Relaxed structures: Ti3Fe on amorphous HfO2

The learned potential PET-MAD made the oxide and the electrode by melting and quenching. DFT then relaxed the atoms toward forces of 0.1 eV/Å.

A periodic stack of oxide and electrode (Fe19Hf42O84Ti56), relaxed in r2SCAN:
201
Lattice="10.5 0 0 0 10.5 0 0 0 25.1263" pbc="T T T"
Hf 8.751 0.645 0.015
O 9.024 2.724 0.064
Hf 4.029 5.517 0.061
Hf 5.501 0.204 0.239
O 0.015 10.052 0.151
O 7.376 9.672 0.697
Hf 6.988 6.768 0.852
O 1.331 2.178 1.056
O 0.258 7.742 1.128
O 5.679 5.529 1.493
O 4.687 9.485 1.549
O 3.498 4.243 1.598
O 3.321 6.827 1.6
O 0.599 4.583 1.657
O 1.953 10.027 1.827
O 6.219 1.162 2.034
O 9.05 0.561 2.135
O 8.528 6.192 2.15
Hf 0.035 9.47 2.302
Hf 10.474 6.271 2.49
Hf 2.033 3.367 2.615
O 6.634 7.837 2.599
Hf 3.281 8.609 2.613
Hf 7.169 9.734 2.811
Hf 4.389 5.485 3.135
O 8.936 8.589 3.284
O 3.1 1.736 3.392
O 1.182 7.894 3.472
Hf 5.095 1.691 3.586
O 5.212 3.651 3.735
Hf 9.239 1.7 3.878
O 0.58 2.662 3.978
O 4.016 7.354 4.049
O 2.649 4.728 4.059
O 5.569 10.204 4.11
O 0.16 0.043 4.167
O 8.13 3.296 4.249
Hf 7.914 6.88 4.182
O 6.128 5.89 4.307
O 9.836 5.931 4.33
O 2.782 9.734 4.49
O 8.023 0.236 4.685
Hf 1.855 1.019 4.91
O 5.839 1.914 5.523
Hf 6.424 4.033 5.474
O 6.909 8.142 5.473
Hf 1.615 8.334 5.457
Hf 9.593 4.208 5.561
Hf 5.031 7.225 5.846
O 7.975 5.447 5.898
O 9.697 1.89 5.973
Hf 6.312 10.474 6.006
O 4.66 5.149 6.128
O 2.769 2.34 6.167
O 10.214 8.206 6.212
Hf 9.599 10.202 6.202
Hf 2.736 4.395 6.286
O 0.812 4.791 6.36
O 2.831 7.085 6.405
O 1.255 10.241 6.474
O 5.003 9.133 6.83
O 7.853 9.815 7.221
Ti 9.174 2.389 7.907
Ti 7.961 5.146 7.944
Ti 6.83 8.134 7.889
Ti 3.396 2.143 8.113
Ti 9.916 7.451 8.136
Ti 5.11 5.144 8.178
Ti 0.337 4.65 8.334
Ti 2.902 6.792 8.414
Ti 6.43 2.768 8.452
Ti 1.104 10.156 8.499
Ti 4.313 9.51 8.734
Fe 2.679 4.313 8.987
Ti 8.609 10.229 9.079
Fe 7.888 7.442 9.574
Fe 2.724 0.625 9.738
Ti 0.908 2.316 9.68
Fe 1.053 6.445 9.705
Fe 5.016 1.095 9.867
Fe 9.05 3.592 9.917
Fe 2.375 8.508 9.892
Fe 10.294 8.663 10.008
Ti 5.433 7.392 10.123
Ti 4.346 3.412 10.408
Ti 6.79 4.83 10.467
Ti 9.353 5.986 10.605
Ti 6.414 9.872 10.903
Ti 7.384 2.127 10.96
Ti 1.252 4.613 11.328
Ti 3.513 6.123 11.314
Ti 0.979 10.237 11.322
Fe 9.104 0.42 11.394
Ti 3.78 9.33 11.617
Ti 2.465 1.952 11.841
Ti 1.137 7.547 12.031
Ti 8.948 8.666 11.953
Ti 9.928 2.548 12.13
Fe 8.258 4.565 12.233
Ti 5.164 1.479 12.446
Ti 6.728 6.915 12.58
Ti 5.395 4.45 12.875
Fe 4.296 7.436 13.118
Fe 3.139 3.675 13.162
Ti 7.691 0.369 13.297
Ti 9.759 5.895 13.512
Ti 10.446 0.264 13.743
Ti 7.673 3.071 13.935
Ti 2.258 5.891 13.997
Ti 5.389 9.298 13.987
Ti 1.05 3.055 14.243
Ti 2.549 8.896 14.231
Ti 3.143 1.175 14.44
Fe 5.25 2.784 14.543
Fe 7.653 5.592 14.558
Ti 7.819 8.064 14.962
Ti 5.346 6.26 15.07
Ti 0.274 8.142 15.054
Fe 9.496 1.924 15.196
Ti 3.464 3.882 15.7
Ti 9.398 4.332 15.844
Ti 5.71 0.972 15.999
Fe 3.235 7.115 16.009
Fe 3.772 10.053 16.05
Ti 0.808 0.29 16.068
Fe 9.583 6.602 16.113
Ti 8.486 0.001 16.15
Ti 6.368 3.696 16.397
Fe 1.14 3.239 16.552
Ti 1.22 5.851 16.927
Ti 5.441 8.684 16.914
Ti 7.356 6.282 17.047
Ti 2.692 1.437 17.166
Ti 2.215 8.897 17.333
Ti 9.77 2.299 17.578
Ti 4.373 5.772 17.608
Ti 9.292 8.328 17.576
O 6.321 2.113 17.736
O 8.723 10.332 18.33
Hf 6.791 0.355 18.81
Hf 4.654 2.806 18.767
O 7.988 7.171 18.769
O 5.91 9.049 18.819
O 0.996 5.643 18.911
Hf 1.522 3.621 19.037
Hf 0.143 0.055 19.063
O 5.41 6.487 19.146
O 2.793 1.825 19.203
O 3.491 4.505 19.184
O 2.035 9.563 19.401
O 0.001 2.125 19.504
Hf 9.674 6.226 19.583
O 10.246 8.372 19.853
O 8.984 4.423 20.048
O 5.183 0.943 20.068
O 5.784 3.954 20.083
Hf 6.651 7.771 20.219
O 7.631 1.522 20.322
Hf 3.403 0.315 20.531
Hf 4.518 5.503 20.707
Hf 1.674 8.005 20.749
Hf 7.513 3.44 20.852
O 2.718 6.356 21.032
O 7.393 9.537 21.024
O 10.308 0.22 21.207
O 1.406 3.526 21.187
O 8.356 7.1 21.346
O 0.247 6.239 21.503
O 3.4 8.986 21.484
O 5.361 7.146 21.731
Hf 10.493 2.172 21.843
Hf 9.326 8.966 21.926
O 3.123 1.379 22.12
O 3.791 4.383 22.193
Hf 6.999 0.699 22.252
O 5.909 2.466 22.433
O 7.479 4.718 22.421
O 0.871 8.655 22.416
O 8.468 2.314 22.462
Hf 1.766 5.092 22.47
O 10.246 4.026 22.971
Hf 9.142 5.896 22.951
Hf 4.289 8.24 23.221
Hf 4.057 2.731 23.291
O 8.552 10.313 23.253
O 5.501 9.911 23.405
O 0.747 1.695 23.703
O 9.407 7.798 23.659
O 2.864 6.695 23.757
Hf 7.273 3.524 24.061
O 2.426 3.958 24.2
O 0.509 5.847 24.206
Hf 0.95 7.848 24.345
O 2.645 9.204 24.356
O 6.921 1.442 24.468
O 5.324 3.989 24.494
O 5.387 7.129 24.609
O 8.008 5.418 24.722
O 3.838 1.334 24.896
Hf 0.417 3.575 24.911
Hf 1.901 0.517 25.066

A periodic stack of oxide and electrode (Fe19Hf42O84Ti56), relaxed in r2SCAN:
201
Lattice="10.5 0 0 0 10.5 0 0 0 24.914" pbc="T T T"
O 0.471 0.749 0.208
Hf 5.236 3.255 0.213
O 6.64 8.861 0.188
O 9.285 8.011 0.271
O 4.648 1.106 0.446
O 6.982 2.363 0.383
Hf 6.652 0.382 0.468
Hf 2.463 7.215 0.885
O 3.728 8.829 0.942
O 0.952 5.668 0.963
O 3.72 3.128 1.607
O 6.844 6.643 1.678
O 8.201 0.668 1.794
O 9.28 3.293 1.796
O 4.055 6.374 1.827
Hf 5.42 8.123 1.791
O 2.358 0.383 2.011
Hf 10.223 1.365 1.982
O 5.955 4.116 1.979
O 1.371 8.135 2.253
Hf 9.793 8.166 2.26
O 5.763 10.141 2.259
Hf 4.157 1.211 2.543
Hf 0.114 4.66 2.589
Hf 7.483 2.959 2.722
O 9.303 6.244 2.653
Hf 4.109 4.642 2.929
O 10.386 10.107 2.907
O 0.838 2.726 3.061
O 8.015 8.595 3.079
O 2.14 5.095 3.363
O 6.05 1.694 3.563
Hf 7.327 6.4 3.686
O 5.652 7.867 3.83
Hf 1.747 9.641 3.76
Hf 7.4 10.417 3.787
O 8.682 1.567 4.03
O 7.918 4.413 4.033
O 3.645 2.615 4.124
O 3.74 10.359 4.08
O 5.4 5.281 4.332
O 0.265 8.024 4.487
O 2.815 7.976 4.612
O 0.105 4.869 4.702
Hf 1.78 3.092 4.891
O 1.203 0.868 4.954
Hf 1.563 6.425 5.067
O 8.424 6.803 5.283
Hf 4.561 8.651 5.423
O 8.52 9.819 5.494
O 6.032 10.189 5.491
Hf 4.551 1.258 5.615
Hf 9.728 1.005 5.803
O 2.753 4.793 5.87
Hf 8.901 4.777 6.05
Hf 5.077 4.949 6.311
Hf 9.583 8.182 6.294
O 5.272 2.951 6.381
O 8.841 2.754 6.518
O 4.633 6.957 6.503
O 3.478 10.079 6.575
O 7.013 5.048 6.785
O 0.933 7.06 6.877
O 0.445 9.8 6.864
Ti 1.907 0.974 7.104
Ti 7.141 10.039 7.349
Ti 2.259 4.148 7.754
Ti 10.484 2.899 7.96
Ti 4.614 2.583 8.196
Ti 1.613 8.573 8.183
Ti 7.949 2.114 8.269
Ti 4.45 7.136 8.421
Ti 10.467 6.088 8.471
Ti 4.106 10.123 8.504
Ti 9.97 10.464 8.564
Ti 7.288 5.206 8.745
Fe 5.978 0.905 9.107
Ti 8.242 7.994 9.064
Fe 2.036 2.307 9.187
Fe 5.902 8.718 9.354
Fe 8.792 3.788 9.837
Fe 5.997 3.585 9.899
Fe 8.032 10.233 9.899
Ti 3.738 4.794 10.008
Ti 1.955 0.103 10.193
Fe 1.713 6.396 10.203
Ti 0.859 4.237 10.3
Ti 0.091 8.394 10.419
Ti 9.944 1.791 10.473
Ti 3.211 8.127 10.592
Ti 5.91 6.508 10.737
Ti 3.998 1.913 10.765
Ti 7.09 2.025 11.175
Ti 9.121 6.058 11.164
Ti 5.488 10.158 11.187
Fe 7.325 4.655 11.594
Ti 7.922 8.875 11.713
Fe 5.433 8.113 12.309
Ti 1.886 2.919 12.422
Ti 4.99 3.948 12.362
Fe 1.369 8.031 12.376
Ti 0.482 10.382 12.446
Ti 9.608 3.446 12.508
Ti 0.948 5.686 12.893
Fe 2.845 1.094 13.042
Ti 3.656 6.331 12.99
Ti 3.331 9.304 13.14
Ti 8.423 0.955 13.338
Ti 6.691 6.388 13.331
Ti 5.352 1.367 13.595
Fe 8.903 5.596 13.609
Ti 9.763 7.872 13.621
Ti 7.26 3.53 13.863
Ti 6.463 9.299 14.117
Fe 1.154 9.741 14.517
Fe 0.257 3.645 14.73
Ti 0.941 1.47 14.758
Fe 5.055 4.562 14.777
Ti 3.303 2.995 14.939
Fe 2.379 5.207 15.017
Ti 2.016 7.57 14.995
Fe 7.176 0.991 15.384
Ti 4.86 7.356 15.406
Ti 3.723 0.06 15.533
Fe 7.776 7.58 15.455
Ti 9.066 9.904 15.489
Ti 10.033 5.687 15.681
Ti 7.082 5.362 15.829
Ti 8.917 2.555 15.969
Fe 10.433 8.057 16.079
Ti 5.707 2.591 16.255
Ti 1.376 3.763 16.837
Ti 4.015 5.204 16.799
Ti 6.513 9.531 16.839
Ti 1.136 9.819 17.006
Ti 8.752 7.528 17.639
Ti 1.21 6.772 17.664
Ti 3.657 8.717 17.656
O 9.268 2.375 17.917
Ti 6.021 6.929 18.016
Hf 3.439 1.405 18.175
O 5.315 2.341 18.244
O 1.714 2.451 18.327
Hf 8.71 4.496 18.351
Hf 7.433 1.514 18.544
O 7.242 8.483 18.745
O 4.896 5.152 18.754
O 0.674 0.021 18.904
O 7.677 6.132 18.971
O 1.921 5.424 19.069
O 10.286 7.08 19.181
O 3.7 10.17 19.175
O 4.701 7.793 19.27
O 7.31 3.442 19.38
Hf 0.108 1.949 19.505
Hf 5.617 9.669 19.54
O 10.246 4.021 19.631
Hf 3.555 6.32 19.904
Hf 5.37 3.483 20.048
Hf 0.546 8.861 20.019
O 8.826 1.098 20.164
O 6.307 0.941 20.287
O 3.734 2.283 20.416
Hf 0.446 5.653 20.623
O 1.883 7.364 20.727
Hf 7.713 7.269 20.758
O 9.277 8.567 21.027
O 3.985 4.683 21.179
O 6.366 8.77 21.248
O 8.978 5.614 21.308
O 0.951 2.054 21.359
O 6.425 5.758 21.619
Hf 7.611 1.234 21.869
O 6.441 3.002 21.872
O 4.151 7.28 21.883
Hf 2.748 2.956 22.016
O 0.984 9.463 21.957
O 1.453 4.616 22.056
O 8.908 2.694 22.549
Hf 7.836 4.422 22.529
Hf 2.355 8.027 22.643
O 0.36 6.958 22.725
Hf 4.759 5.586 22.929
O 9.165 0.162 23.033
O 7.884 7.768 22.971
Hf 9.757 8.695 23.123
Hf 5.628 8.813 23.097
Hf 0.156 1.644 23.247
O 6.454 0.227 23.291
O 3.737 9.489 23.279
O 2.331 1.421 23.404
O 3.977 3.747 23.577
Hf 0.567 5.247 23.928
O 2.693 6.338 23.916
O 6.407 4.795 24.077
O 8.972 5.345 24.071
O 0.468 3.333 24.192
O 5.48 7.067 24.156
O 1.498 8.742 24.458
Hf 7.572 6.745 24.727
Hf 2.569 10.479 24.843

A periodic stack of oxide and electrode (Fe19Hf42O84Ti56), relaxed in r2SCAN:
201
Lattice="10.5 0 0 0 10.5 0 0 0 24.7368" pbc="T T T"
O 1.067 0.769 0.025
O 6.257 0.847 0.028
Hf 0.804 4.36 0.388
Hf 5.822 9.528 0.703
O 7.519 2.936 0.78
O 4.471 2.692 1.131
O 7.071 5.589 1.097
O 1.824 6.167 1.064
O 3.914 0 1.228
O 9.814 5.699 1.198
O 10.055 2.923 1.345
O 7.245 8.061 1.322
O 1.906 8.929 1.31
O 4.372 6.433 1.357
Hf 10.24 0.858 1.509
O 9.76 9.128 1.452
Hf 0.42 7.508 1.849
Hf 6.239 1.806 1.943
O 2.158 3.853 1.863
Hf 8.356 4.279 2.077
O 7.099 10.483 2.211
O 1.441 1.018 2.616
Hf 6.067 6.798 2.583
O 5.071 8.684 2.601
Hf 3.137 2.29 2.76
Hf 3.103 5.58 2.836
Hf 3.223 9.321 2.798
Hf 8.393 9.153 2.988
O 7.451 2.657 3.321
O 2.145 7.628 3.334
O 4.852 1.304 3.394
O 9.646 0.232 3.481
O 6.937 5.183 3.528
O 4.139 3.919 3.579
O 9.959 7.523 3.612
O 9.407 4.601 3.813
O 7.415 7.7 3.963
O 4.633 6.301 4.089
O 1.692 5.402 4.248
O 2.912 10.409 4.436
O 2.056 2.572 4.629
Hf 0.869 0.611 4.74
Hf 0.462 4.029 4.949
Hf 5.545 4.51 5.007
Hf 8.282 6.063 4.996
O 7.04 0.229 5.202
Hf 1.023 7.319 5.178
Hf 4.928 0.39 5.273
O 9.97 2.178 5.27
Hf 7.917 2.1 5.379
O 0.576 9.299 5.533
O 5.25 2.525 5.81
O 7.508 4.086 5.785
O 10.22 5.841 5.859
O 6.473 6.317 5.986
O 4.848 9.052 6.093
O 2.692 7.213 6.279
Hf 3.101 2.961 6.533
O 4.211 4.843 6.587
Hf 4.734 7.109 6.639
O 3.694 0.93 6.847
O 1.155 3.79 6.835
Ti 7.437 10.216 7.139
Ti 10.256 1.939 7.441
Ti 0.124 9.282 7.55
Ti 9.839 6.324 7.738
Fe 7.508 6.593 7.655
Ti 5.531 1.872 7.872
Ti 7.677 4.144 7.854
Fe 7.908 1.795 8.007
Ti 2.23 0.839 8.146
Ti 2.144 7.445 8.122
Ti 4.58 9.669 8.073
Ti 4.405 4.677 8.64
Ti 1.23 4.116 8.771
Fe 6.315 8.726 8.975
Fe 9.884 0.378 9.182
Ti 8.396 8.228 9.184
Fe 4.056 7.476 9.334
Fe 1.868 9.535 9.383
Fe 3.095 2.907 9.453
Ti 6.275 6.353 9.613
Ti 7.219 0.385 9.865
Ti 9.336 2.794 10.046
Fe 2.907 5.611 10.078
Ti 4.143 0.888 10.326
Ti 6.463 3.254 10.306
Ti 8.763 5.471 10.27
Ti 0.73 6.506 10.286
Ti 1.18 1.25 10.576
Ti 10.226 9.089 10.816
Fe 5.107 9.253 10.993
Ti 2.753 8.461 11.257
Ti 1.363 3.989 11.395
Ti 3.997 3.63 11.784
Ti 4.686 6.567 11.769
Ti 7.028 8.522 11.827
Fe 8.848 7.054 12.128
Ti 9.121 0.873 12.201
Ti 6.158 0.812 12.283
Fe 2.698 6 12.443
Fe 7.681 2.798 12.477
Ti 6.93 5.104 12.541
Ti 9.629 4.348 12.761
Ti 0.455 6.85 12.984
Ti 1.08 10.007 12.976
Ti 3.477 0.983 13.086
Ti 0.841 2.129 13.44
Ti 4.753 8.963 13.614
Ti 9.119 9.096 13.833
Fe 6.498 6.937 13.864
Ti 5.529 2.9 14.02
Ti 2.108 4.396 14.09
Ti 2.434 7.845 14.063
Ti 4.606 5.792 14.423
Ti 8.753 6.487 14.665
Ti 7.32 0.506 14.771
Ti 8.867 2.678 14.826
Fe 2.313 0.139 14.955
Fe 10.088 0.649 14.956
Fe 3.288 2.451 15.018
Fe 6.827 8.766 15.012
Fe 5.008 0.389 15.102
Fe 10.371 4.556 15.144
Ti 7.005 4.525 15.414
Ti 1.127 6.344 16.013
Ti 0.819 9.348 15.983
Ti 1.011 2.35 16.213
Ti 3.699 8.376 16.397
Ti 3.963 3.993 16.457
Ti 6.426 6.806 16.583
Ti 6.063 2.227 16.659
Ti 8.718 8.494 16.72
Ti 3.522 0.816 16.917
Ti 9.321 5.322 17.038
Ti 8.987 0.633 17.108
Ti 6.164 9.708 17.069
O 10.478 9.792 17.868
O 0.764 5.975 17.986
O 0.824 2.269 18.274
O 3.134 4.085 18.301
O 6.493 6.199 18.453
O 6.507 2.385 18.616
O 2.946 7.631 18.605
O 9.364 4.318 18.735
O 9.091 7.714 18.719
Hf 0.648 7.946 18.677
Hf 7.347 4.329 18.902
Hf 4.209 5.997 18.93
Hf 0.977 4.254 19.035
O 3.371 0.904 19.059
O 8.867 0.966 19.145
Hf 4.488 2.754 19.126
Hf 4.012 9.3 19.165
O 6.118 9.899 19.156
Hf 7.165 7.927 19.329
Hf 0.325 0.652 19.58
O 1.605 9.475 19.893
O 5.365 4.544 20.09
Hf 7.078 1.153 20.217
O 2.546 5.405 20.157
O 5.136 7.5 20.19
O 7.936 5.828 20.641
O 5.145 1.514 20.73
O 7.503 3.137 20.823
O 0.405 7.33 20.936
O 1.297 1.778 20.999
O 0.371 4.486 20.985
O 7.23 8.697 21.265
O 3.92 9.49 21.346
Hf 3.254 1.08 21.434
O 9.902 10.478 21.49
Hf 1.917 8.391 21.733
O 3.435 3.164 21.779
Hf 6.637 4.697 21.808
Hf 9.695 5.923 21.914
Hf 2.212 4.778 22.022
Hf 5.375 8.197 22.147
O 7.319 0.683 22.175
O 3.269 6.893 22.239
O 1.832 10.322 22.487
Hf 8.537 9.569 22.667
Hf 0.323 1.485 22.912
O 9.364 2.753 22.998
O 5.939 6.403 22.964
O 5.974 3.305 23.204
O 8.197 5.164 23.165
O 9.107 7.62 23.164
O 0.706 5.534 23.325
O 3.744 1.074 23.426
O 1.55 3.062 23.646
Hf 7.637 2.058 23.672
O 1.719 8.184 23.743
O 6.784 8.779 23.721
Hf 4.123 2.978 23.901
O 3.366 4.876 23.874
O 4.327 8.599 24.124
O 9.09 0.461 24.165
Hf 7.543 6.784 24.262
Hf 3.198 6.82 24.389
Hf 2.591 10.006 24.416

A periodic stack of oxide and electrode (Fe19Hf42O84Ti56), relaxed in r2SCAN:
201
Lattice="10.5 0 0 0 10.5 0 0 0 24.8625" pbc="T T T"
O 9.474 0.385 0.137
O 9.067 8.535 0.105
O 4.731 0.188 0.196
Hf 5.548 4.574 0.18
Hf 3.182 1.581 0.283
Hf 7.515 7.168 0.632
Hf 3.501 7.342 0.557
O 1.262 1.087 0.675
O 9.183 5.957 0.896
O 3.769 5.479 0.986
O 7.194 0.058 1.08
O 5.346 7.98 1.113
O 9.369 2.871 1.198
O 1.076 5.17 1.434
O 6.607 5.641 1.691
O 0.577 9.376 1.697
Hf 7.369 2.223 1.929
O 2.969 2.872 1.926
Hf 5.426 9.835 1.952
Hf 9.061 9.808 1.979
O 3.53 0.269 2.313
Hf 9.755 4.567 2.338
O 2.923 8.154 2.325
O 5.533 3.251 2.368
O 7.777 8.29 2.498
Hf 2.553 4.703 2.755
O 8.596 0.957 3.089
O 5.914 0.924 3.249
O 7.994 3.767 3.177
Hf 1.86 9.823 3.17
O 4.382 5.687 3.44
Hf 4.034 1.955 3.487
Hf 6.261 4.913 3.537
O 9.564 6.179 3.652
O 0.662 4.038 3.757
O 5.081 9.013 3.911
O 9.837 9.386 3.865
O 1.952 1.155 3.992
Hf 3.779 7.473 4.242
O 2.097 6.137 4.279
Hf 8.41 7.684 4.375
O 3.112 3.556 4.566
O 6.889 6.431 4.747
O 2.29 8.847 4.884
Hf 9.017 0.399 5.079
O 9.688 2.349 5.222
Hf 1.173 2.441 5.332
Hf 0.283 5.824 5.297
O 4.407 1.381 5.418
O 6.252 3.866 5.378
Hf 5.778 10.389 5.389
O 7.615 9.276 5.456
O 7.257 1.332 5.788
O 9.927 7.654 5.824
O 4.399 6.678 5.982
O 0.286 0.167 6.075
Hf 8.121 3.308 6.197
Hf 3.051 5.071 6.207
O 9.097 5.072 6.253
O 1.095 4.256 6.367
Hf 1.001 8.752 6.575
Ti 6.03 5.574 6.684
O 1.708 6.735 6.722
Ti 5.191 2.731 6.78
O 5.163 9.052 6.82
Ti 7.214 8.594 7.495
Ti 7.337 1.165 7.91
Ti 10.422 0.754 8.037
Ti 4.576 7.505 7.978
Ti 8.818 5.545 8.138
Ti 2.735 1.759 8.267
Ti 1.084 3.8 8.335
Ti 5.037 10.233 8.454
Fe 6.705 6.491 8.664
Ti 1.77 6.662 8.744
Ti 4.079 4.467 8.754
Ti 6.79 3.751 8.897
Fe 8.395 9.935 9.047
Fe 4.859 2.08 9.143
Ti 9.511 7.951 9.437
Ti 1.782 9.59 9.429
Ti 9.037 2.669 9.67
Fe 3.497 8.085 9.965
Fe 1.067 1.366 10.119
Ti 6.485 8.558 10.191
Ti 6.771 0.987 10.672
Ti 2.469 3.134 10.705
Ti 10.446 5.302 10.713
Fe 2.357 5.59 10.676
Ti 3.979 0.793 10.833
Ti 7.577 5.647 10.893
Ti 9.73 10.437 10.926
Ti 4.767 6.347 11.005
Ti 5.252 3.518 11.354
Fe 7.783 3.03 11.726
Ti 1.413 7.749 11.735
Ti 10.353 2.65 12.041
Ti 8.401 8.039 12.111
Ti 4.176 8.94 12.124
Ti 1.659 0.104 12.182
Fe 9.046 4.787 12.709
Fe 6.309 9.933 12.655
Fe 6.266 4.87 12.816
Ti 1.998 5.066 12.862
Fe 6.182 7.522 12.902
Ti 8.248 0.718 13.078
Ti 5.475 1.57 13.292
Ti 2.49 2.391 13.523
Ti 10.28 9.299 13.781
Fe 0.05 1.295 13.855
Ti 10.083 6.589 14.004
Ti 4.227 6.763 13.964
Fe 2.164 8.465 13.957
Ti 7.666 3.071 14.351
Ti 7.492 5.842 14.39
Ti 4.848 4.063 14.49
Ti 10.358 3.846 14.571
Ti 7.7 8.634 14.704
Ti 4.649 9.803 14.8
Fe 2.358 4.208 14.976
Fe 1.764 6.613 15.028
Ti 1.762 10.493 15.133
Fe 6.894 0.333 15.155
Fe 3.541 1.769 15.487
Ti 9.069 0.983 15.741
Fe 5.87 7.382 15.743
Fe 3.727 5.681 16.173
Ti 5.748 1.931 16.273
Ti 0.596 8.266 16.385
Ti 0.947 2.412 16.603
Ti 3.58 7.877 16.651
Ti 0.891 5.302 16.841
Ti 8.603 6.803 16.82
Ti 3.365 3.549 17.03
Ti 8.845 3.959 16.952
Ti 5.977 5.453 16.99
Ti 6.289 9.247 16.997
Ti 3.258 0.464 17.311
O 9.594 1.712 17.573
O 0.499 8.749 18.285
Hf 0.281 0.2 18.439
O 5.716 1.922 18.414
O 3.454 7.806 18.649
Hf 7.694 1.654 18.653
O 1.584 5.587 18.746
O 8.087 3.598 18.768
O 3.526 3.705 19.002
O 5.803 5.488 18.983
O 8.616 7.465 18.991
O 6.233 9.328 19.011
Hf 3.791 5.815 19.198
O 3.62 0.306 19.308
Hf 0.174 6.982 19.278
O 8.85 0.017 19.457
Hf 7.799 5.49 19.526
Hf 1.347 3.692 19.616
Hf 4.406 2.115 20.004
Hf 4.355 9.023 19.95
O 9.819 5.351 20.263
Hf 7.639 8.816 20.35
O 0.769 0.395 20.378
O 7.46 1.679 20.779
O 2.532 2.494 20.933
O 10.368 2.9 20.891
O 4.352 6.987 20.913
O 1.078 7.517 20.949
O 2.672 5.127 20.981
O 7.257 6.932 21.05
Hf 9.476 1.021 21.3
O 5.084 3.234 21.536
O 5.814 9.006 21.508
O 3.031 9.202 21.549
O 7.596 4.313 21.704
O 4.241 0.869 21.833
Hf 2.165 0.646 21.87
O 8.583 9.718 21.962
Hf 9.498 4.5 22.075
Hf 2.587 7.034 22.054
Hf 6.77 2.595 22.552
Hf 3.262 3.888 22.628
Hf 5.889 6.909 22.552
O 0.321 0.438 22.89
O 9.744 6.311 22.873
O 8.841 2.132 22.98
O 4.761 5.264 23.142
Hf 4.75 9.905 23.118
O 6.452 0.669 23.189
O 2.143 5.535 23.42
O 2.033 2.364 23.459
O 4.145 7.845 23.486
O 6.696 8.457 23.84
O 2.671 10.303 23.82
O 10.462 4.101 23.851
Hf 7.939 10.028 23.88
O 6.86 5.915 24.068
O 4.282 3.067 24.293
Hf 10.41 2.201 24.438
Hf 0.324 6.044 24.469
O 1.554 7.815 24.45
Hf 0.792 9.746 24.583
O 6.873 3.038 24.8
